Relaxed structures: Pnma GdAlO3(001) on P2/c GdTaO4(001)

2 cells of GdAlO3(001) on 3 of GdTaO4(001), with [100] along [010]; the film is strained by +4.2% and +3.5% in the plane and −2.3% along its normal. The learned potential PET-MAD placed the film on the substrate, for up to three pairs of terminations. DFT then relaxed up to 6 Å on each side of the interface, with the rest of the substrate held and the rest of the film rigid, and the same atoms of each slab alone.

The interface (28 Al, 49 Gd, 168 O and 21 Ta atoms), relaxed in r2SCAN+rVV10:
266
Lattice="0 5.4617 0 -15.4229 0 0 0 0 50.4" pbc="T T F"
O -15.173 2.74 7.308
O -10.032 2.74 7.308
O -4.891 2.74 7.308
O -12.047 5.14 7.491
O -6.906 5.14 7.491
O -1.765 5.14 7.491
Gd -13.541 1.294 8.407
Gd -8.4 1.294 8.407
Gd -3.26 1.294 8.407
Ta -10.941 3.945 8.355
Ta -5.8 3.945 8.355
Ta -0.659 3.945 8.355
O -14.756 5.08 9.104
O -9.615 5.08 9.104
O -4.474 5.08 9.104
O -12.261 2.975 9.445
O -7.12 2.975 9.445
O -1.979 2.975 9.445
O -14.933 2.45 9.911
O -9.792 2.45 9.911
O -4.651 2.45 9.911
O -12.327 0.409 10.175
O -7.186 0.409 10.175
O -2.045 0.409 10.175
Ta -11.141 1.624 10.999
Ta -6 1.624 10.999
Ta -0.859 1.624 10.999
Gd -13.729 4.163 10.989
Gd -8.588 4.163 10.989
Gd -3.448 4.163 10.989
O -15.132 0.396 11.798
O -9.991 0.396 11.798
O -4.85 0.396 11.798
O -12.494 2.407 12.214
O -7.353 2.407 12.214
O -2.212 2.407 12.214
O -15.253 3.023 12.417
O -10.112 3.023 12.417
O -4.971 3.023 12.417
O -12.641 5.005 12.84
O -7.5 5.005 12.84
O -2.359 5.005 12.84
Gd -14.03 1.283 13.622
Gd -8.889 1.283 13.622
Gd -3.748 1.283 13.622
Ta -11.46 3.785 13.622
Ta -6.319 3.785 13.622
Ta -1.178 3.785 13.622
O -15.419 5.005 14.405
O -10.278 5.005 14.405
O -5.137 5.005 14.405
O -12.794 3.068 14.9
O -7.653 3.068 14.9
O -2.512 3.068 14.9
O -10.435 2.394 14.989
O -5.294 2.394 14.989
O -0.153 2.394 14.989
O -12.951 0.457 15.485
O -7.81 0.457 15.485
O -2.669 0.457 15.485
Ta -11.769 1.676 16.267
Ta -6.628 1.676 16.267
Ta -1.487 1.676 16.267
Gd -14.34 4.179 16.267
Gd -9.199 4.179 16.267
Gd -4.058 4.179 16.267
O -10.588 0.457 17.05
O -5.447 0.457 17.05
O -0.306 0.457 17.05
O -13.103 2.394 17.545
O -7.962 2.394 17.545
O -2.821 2.394 17.545
O -10.745 3.068 17.634
O -5.604 3.068 17.634
O -0.463 3.068 17.634
O -13.26 5.005 18.129
O -8.119 5.005 18.129
O -2.978 5.005 18.129
Gd -14.649 1.283 18.912
Gd -9.508 1.283 18.912
Gd -4.367 1.283 18.912
Ta -12.079 3.785 18.912
Ta -6.938 3.785 18.912
Ta -1.797 3.785 18.912
O -10.897 5.005 19.695
O -5.756 5.005 19.695
O -0.615 5.005 19.695
O -3.134 3.057 20.11
O -13.412 3.037 20.169
O -8.302 3.078 20.157
O -11.043 2.402 20.323
O -5.949 2.352 20.253
O -0.768 2.347 20.373
O -3.197 0.483 20.674
O -13.528 0.414 20.756
O -8.436 0.445 20.824
Gd -4.582 4.277 21.436
Ta -12.38 1.632 21.586
Ta -2.08 1.638 21.622
Ta -7.338 1.762 21.555
Gd -14.889 4.136 21.599
Gd -9.869 4.194 21.621
O -11.191 0.457 22.441
O -1.053 0.262 22.554
O -6.325 0.475 22.611
O -3.404 2.672 22.581
O -8.651 2.509 22.703
O -6.133 3.252 22.704
O -13.751 2.318 22.78
O -1.004 2.968 23.018
O -11.389 3.103 22.979
O -3.538 0 23.226
O -13.835 4.983 23.446
Ta -2.298 4.181 23.885
O -8.774 5.051 23.892
Ta -7.002 4.39 24.035
Gd -10.074 1.464 24.204
Gd -4.94 1.684 24.177
Ta -12.827 3.59 24.321
Gd -15.226 1.122 24.401
O -3.572 3.396 24.942
O -7.085 2.833 25.018
O -14.394 3.04 25.208
O -5.74 5.172 25.161
O -1.367 4.888 25.347
O -11.916 2.117 25.431
O -12.031 4.75 25.608
O -1.377 1.87 26.138
O -9.271 1.788 26.27
O -4.939 1.821 26.368
O -14.46 0.508 26.545
Al -12.738 0.202 27.088
Al -1.44 0.282 27.05
Gd -3.141 3.041 27.067
Gd -10.895 3.224 27.148
Al -5.25 0.232 27.155
O -7.175 0.354 27.181
Gd -7.064 2.621 27.213
Gd -14.851 2.675 27.306
O -3.255 0.004 27.428
Al -9.019 0.392 27.406
O -10.878 0.141 27.633
O -13.132 4.122 28.116
O -8.808 4.062 28.088
O -5.423 4.059 28.113
O -0.986 4.177 28.108
O -13.076 1.448 28.527
O -1.018 1.356 28.634
O -5.371 1.309 28.789
O -8.78 1.391 28.868
O -10.957 2.909 29.387
O -3.199 2.863 29.364
Gd -14.782 5.433 29.557
Gd -7.029 5.391 29.581
Gd -3.247 0.527 29.733
Al -12.849 3.016 29.67
Al -9.022 3.007 29.731
Al -5.131 2.958 29.692
Al -1.317 2.991 29.705
Gd -10.949 0.603 29.846
O -14.796 3.101 29.986
O -7.089 3.119 30.039
O -12.584 4.61 30.719
O -9.336 4.598 30.746
O -4.83 4.581 30.726
O -1.598 4.586 30.732
O -12.571 1.87 31.177
O -4.819 1.88 31.233
O -1.609 1.859 31.187
O -9.366 1.898 31.258
O -14.786 0.396 31.81
O -7.074 0.396 31.81
Gd -10.939 3.305 32.13
Gd -3.227 3.305 32.13
Al -12.875 0.264 32.225
Al -9.02 0.264 32.226
Al -5.163 0.264 32.225
Al -1.308 0.264 32.226
Gd -14.812 2.684 32.322
Gd -7.1 2.684 32.322
O -10.964 0.133 32.642
O -3.252 0.133 32.642
O -13.249 4.096 33.276
O -5.538 4.096 33.276
O -8.678 4.162 33.309
O -0.966 4.162 33.309
O -13.248 1.365 33.723
O -8.679 1.431 33.69
O -5.537 1.365 33.723
O -0.968 1.431 33.69
O -10.963 2.866 34.356
O -3.252 2.866 34.356
Gd -14.81 5.415 34.676
Gd -7.098 5.415 34.676
Al -12.876 2.994 34.774
Al -9.02 2.995 34.773
Al -5.164 2.994 34.774
Al -1.308 2.995 34.773
Gd -10.938 0.575 34.867
Gd -3.226 0.575 34.867
O -14.785 3.125 35.188
O -7.073 3.125 35.188
O -12.503 4.625 35.822
O -4.791 4.625 35.822
O -9.36 4.558 35.855
O -1.649 4.558 35.855
O -9.361 1.827 36.236
O -1.65 1.827 36.236
O -12.502 1.893 36.269
O -4.79 1.893 36.269
O -14.786 0.396 36.903
O -7.074 0.396 36.903
Gd -10.939 3.305 37.223
Gd -3.227 3.305 37.223
Al -12.875 0.264 37.318
Al -9.02 0.264 37.319
Al -5.163 0.264 37.318
Al -1.308 0.264 37.319
Gd -14.812 2.684 37.416
Gd -7.1 2.684 37.416
O -10.964 0.133 37.735
O -3.252 0.133 37.735
O -13.253 4.092 38.302
O -8.647 4.098 38.312
O -5.542 4.092 38.302
O -0.936 4.098 38.312
O -13.244 1.402 38.822
O -8.66 1.404 38.81
O -5.532 1.402 38.822
O -0.949 1.404 38.81
O -10.95 2.845 39.435
O -3.238 2.845 39.435
Gd -14.803 5.423 39.719
Gd -7.092 5.423 39.719
Al -12.887 3.001 39.841
Al -9.014 3.002 39.847
Al -5.175 3.001 39.841
Al -1.303 3.002 39.847
Gd -10.954 0.627 39.976
Gd -3.243 0.627 39.976
O -14.807 3.178 40.283
O -7.095 3.178 40.283
O -12.582 4.646 40.709
O -9.325 4.646 40.712
O -4.871 4.646 40.709
O -1.614 4.646 40.712
O -12.573 1.889 41.425
O -9.33 1.887 41.419
O -4.862 1.889 41.425
O -1.619 1.887 41.419
O -14.809 0.529 42.096
O -7.098 0.529 42.096
Al -12.85 0.145 42.236
Al -9.049 0.144 42.235
Al -5.138 0.145 42.236
Al -1.337 0.144 42.235
Gd -10.949 3.378 42.381
Gd -3.237 3.378 42.381
O -10.95 0.176 42.544
O -3.239 0.176 42.544
Gd -14.804 2.953 42.474
Gd -7.092 2.953 42.474
O -13.04 4.067 43.205
O -8.857 4.066 43.203
O -5.329 4.067 43.205
O -1.145 4.066 43.203

The strained slab of Pnma GdAlO3(001) alone (28 Al, 28 Gd and 84 O atoms), relaxed in r2SCAN+rVV10:
140
Lattice="0 5.4617 0 -15.4229 0 0 0 0 30.24" pbc="T T F"
O -12.711 1.917 6.631
O -9.153 1.919 6.632
O -5 1.918 6.631
O -1.442 1.918 6.631
O -14.787 0.345 7.334
O -7.076 0.345 7.334
Gd -10.933 3.046 7.389
Gd -3.222 3.046 7.389
Gd -14.787 2.639 7.473
Gd -7.076 2.639 7.474
Al -12.88 0.4 7.618
Al -8.983 0.401 7.618
Al -5.169 0.401 7.618
Al -1.272 0.401 7.618
O -10.932 0.039 7.741
O -3.22 0.039 7.741
O -13.136 4.128 8.448
O -5.424 4.128 8.448
O -8.728 4.129 8.451
O -1.017 4.129 8.451
O -13.122 1.367 9.138
O -8.737 1.367 9.135
O -5.411 1.368 9.138
O -1.026 1.367 9.136
O -10.93 2.855 9.621
O -3.219 2.854 9.621
Gd -14.785 5.384 9.905
Gd -7.074 5.384 9.905
Al -12.85 2.997 10.036
Al -9.013 2.996 10.029
Al -5.138 2.997 10.036
Al -1.302 2.996 10.029
Gd -10.933 0.559 10.143
Gd -3.222 0.559 10.143
O -14.789 3.119 10.387
O -7.077 3.119 10.387
O -12.527 4.585 11.069
O -9.332 4.583 11.08
O -4.816 4.585 11.069
O -1.621 4.583 11.08
O -12.503 1.883 11.565
O -9.361 1.876 11.555
O -4.791 1.883 11.565
O -1.65 1.876 11.555
O -14.774 0.399 12.158
O -7.062 0.399 12.158
Gd -10.926 3.308 12.479
Gd -3.215 3.308 12.479
Al -12.863 0.267 12.574
Al -9.008 0.267 12.575
Al -5.151 0.267 12.574
Al -1.296 0.267 12.575
Gd -14.8 2.687 12.671
Gd -7.088 2.687 12.671
O -10.951 0.136 12.99
O -3.24 0.136 12.99
O -13.237 4.099 13.625
O -5.526 4.099 13.625
O -8.665 4.164 13.658
O -0.954 4.164 13.658
O -8.667 1.434 14.039
O -0.955 1.434 14.039
O -13.236 1.368 14.071
O -5.525 1.368 14.071
O -10.951 2.869 14.705
O -3.24 2.869 14.705
Gd -14.798 5.418 15.025
Gd -7.086 5.418 15.025
Al -12.864 2.997 15.122
Al -9.007 2.998 15.122
Al -5.152 2.997 15.122
Al -1.296 2.998 15.122
Gd -10.925 0.578 15.216
Gd -3.214 0.578 15.216
O -14.773 3.128 15.537
O -7.061 3.128 15.537
O -12.49 4.627 16.17
O -9.348 4.561 16.204
O -4.779 4.627 16.17
O -1.636 4.561 16.204
O -9.349 1.83 16.585
O -1.638 1.83 16.585
O -12.489 1.895 16.617
O -4.778 1.895 16.617
O -14.774 0.399 17.251
O -7.062 0.399 17.251
Gd -10.926 3.308 17.572
Gd -3.215 3.308 17.572
Al -12.863 0.267 17.667
Al -9.008 0.267 17.668
Al -5.151 0.267 17.667
Al -1.296 0.267 17.668
Gd -14.8 2.687 17.764
Gd -7.088 2.687 17.764
O -10.951 0.136 18.083
O -3.24 0.136 18.083
O -13.241 4.095 18.651
O -8.635 4.101 18.661
O -5.53 4.095 18.651
O -0.924 4.101 18.661
O -13.231 1.404 19.171
O -8.648 1.406 19.159
O -5.52 1.404 19.171
O -0.937 1.406 19.159
O -10.938 2.848 19.784
O -3.226 2.848 19.784
Gd -14.791 5.425 20.068
Gd -7.08 5.425 20.068
Al -12.875 3.003 20.19
Al -9.002 3.004 20.196
Al -5.163 3.003 20.19
Al -1.291 3.004 20.196
Gd -10.942 0.63 20.325
Gd -3.231 0.63 20.325
O -14.795 3.18 20.632
O -7.083 3.18 20.632
O -12.57 4.648 21.058
O -9.313 4.649 21.06
O -4.858 4.648 21.058
O -1.602 4.649 21.06
O -12.561 1.892 21.774
O -9.318 1.89 21.768
O -4.85 1.892 21.774
O -1.606 1.89 21.768
O -14.797 0.531 22.445
O -7.085 0.531 22.445
Al -12.837 0.147 22.585
Al -9.037 0.147 22.584
Al -5.126 0.147 22.585
Al -1.325 0.147 22.584
Gd -10.937 3.381 22.729
Gd -3.225 3.381 22.729
Gd -14.791 2.955 22.823
Gd -7.08 2.955 22.823
O -10.938 0.179 22.893
O -3.227 0.179 22.893
O -13.028 4.07 23.554
O -8.845 4.068 23.552
O -5.317 4.07 23.554
O -1.133 4.068 23.552

The strained slab of Pnma GdAlO3(001) alone (28 Al, 28 Gd and 84 O atoms), relaxed in r2SCAN+rVV10:
140
Lattice="0 5.4617 0 -15.4229 0 0 0 0 30.72" pbc="T T F"
O -14.075 3.813 6.602
O -6.366 3.809 6.581
O -10.402 0.195 6.725
O -2.678 0.18 6.725
O -8.547 2.45 7.232
O -0.808 2.428 7.254
Gd -12.35 4.79 7.547
Gd -4.644 4.783 7.53
Al -2.446 1.743 7.594
Al -10.173 1.757 7.6
Al -14.422 2.434 7.622
Al -6.742 2.44 7.596
Gd -0.737 4.749 7.644
Gd -8.458 4.764 7.633
O -11.772 2.515 7.89
O -4.032 2.526 7.877
O -14.278 0.765 8.308
O -6.578 0.775 8.261
O -9.656 0.873 9.044
O -1.947 0.867 9.047
O -14.286 3.462 9.183
O -6.587 3.465 9.165
O -9.697 3.669 9.261
O -1.975 3.665 9.273
O -12.096 4.958 9.814
O -4.394 4.951 9.803
Gd -8.194 2.143 10.214
Gd -0.48 2.136 10.215
Gd -11.953 2.622 10.233
Gd -4.233 2.615 10.216
Al -13.957 5.039 10.324
Al -6.246 5.027 10.328
Al -10.056 5.104 10.316
Al -2.34 5.101 10.32
O -8.066 5.256 10.721
O -0.354 5.256 10.726
O -13.589 1.235 11.246
O -5.878 1.232 11.238
O -10.455 1.206 11.395
O -2.746 1.204 11.396
O -13.598 3.93 11.775
O -5.89 3.926 11.775
O -10.432 3.952 11.769
O -2.724 3.951 11.77
O -8.155 2.488 12.415
O -0.444 2.488 12.415
Gd -12.019 5.396 12.736
Gd -4.308 5.396 12.736
Al -13.956 2.356 12.83
Al -10.101 2.356 12.832
Al -6.244 2.356 12.83
Al -2.389 2.356 12.832
Gd -8.181 4.776 12.928
Gd -0.47 4.776 12.928
O -12.044 2.225 13.247
O -4.333 2.225 13.247
O -14.33 0.726 13.881
O -6.619 0.726 13.881
O -9.758 0.791 13.914
O -2.047 0.791 13.914
O -14.329 3.457 14.328
O -9.76 3.522 14.295
O -6.618 3.457 14.328
O -2.048 3.522 14.295
O -12.044 4.958 14.962
O -4.333 4.958 14.962
Gd -8.179 2.045 15.281
Gd -0.468 2.045 15.281
Al -13.957 5.086 15.379
Al -10.1 5.087 15.378
Al -6.245 5.086 15.379
Al -2.389 5.087 15.378
Gd -12.018 2.667 15.472
Gd -4.307 2.667 15.472
O -8.154 5.217 15.794
O -0.443 5.217 15.794
O -13.584 1.255 16.427
O -5.872 1.255 16.427
O -10.441 1.188 16.46
O -2.729 1.188 16.46
O -10.442 3.918 16.841
O -2.731 3.918 16.841
O -13.582 3.984 16.874
O -5.871 3.984 16.874
O -8.155 2.488 17.508
O -0.444 2.488 17.508
Gd -12.019 5.396 17.828
Gd -4.308 5.396 17.828
Al -13.956 2.356 17.923
Al -10.101 2.356 17.924
Al -6.244 2.356 17.923
Al -2.389 2.356 17.924
Gd -8.181 4.776 18.021
Gd -0.47 4.776 18.021
O -12.044 2.225 18.34
O -4.333 2.225 18.34
O -14.342 0.758 18.941
O -6.631 0.758 18.941
O -9.748 0.743 18.971
O -2.037 0.743 18.971
O -9.719 3.497 19.383
O -2.007 3.497 19.383
O -14.325 3.474 19.509
O -6.614 3.474 19.509
O -12.121 4.926 19.958
O -4.41 4.926 19.958
Al -10.156 5.097 20.433
Al -2.445 5.097 20.433
Al -13.94 5.151 20.399
Al -6.229 5.151 20.399
Gd -8.219 2.069 20.506
Gd -0.507 2.069 20.506
Gd -12.01 2.613 20.519
Gd -4.299 2.613 20.519
O -8.09 5.234 20.98
O -0.379 5.234 20.98
O -10.455 1.12 21.494
O -2.744 1.12 21.494
O -13.564 1.241 21.469
O -5.853 1.241 21.469
O -10.662 3.908 21.709
O -2.95 3.908 21.709
O -13.572 3.876 22.407
O -5.86 3.876 22.407
O -8.354 2.556 22.752
O -0.643 2.556 22.752
Al -13.55 2.172 23.058
Al -5.838 2.172 23.058
Al -10.108 2.901 23.066
Al -2.397 2.901 23.066
Gd -11.752 5.388 23.115
Gd -4.04 5.388 23.115
Gd -7.83 4.939 23.17
Gd -0.118 4.939 23.17
O -11.726 2.183 23.498
O -4.015 2.183 23.498
O -13.957 0.752 24.015
O -6.245 0.752 24.015
O -9.888 4.469 24.014
O -2.176 4.469 24.014
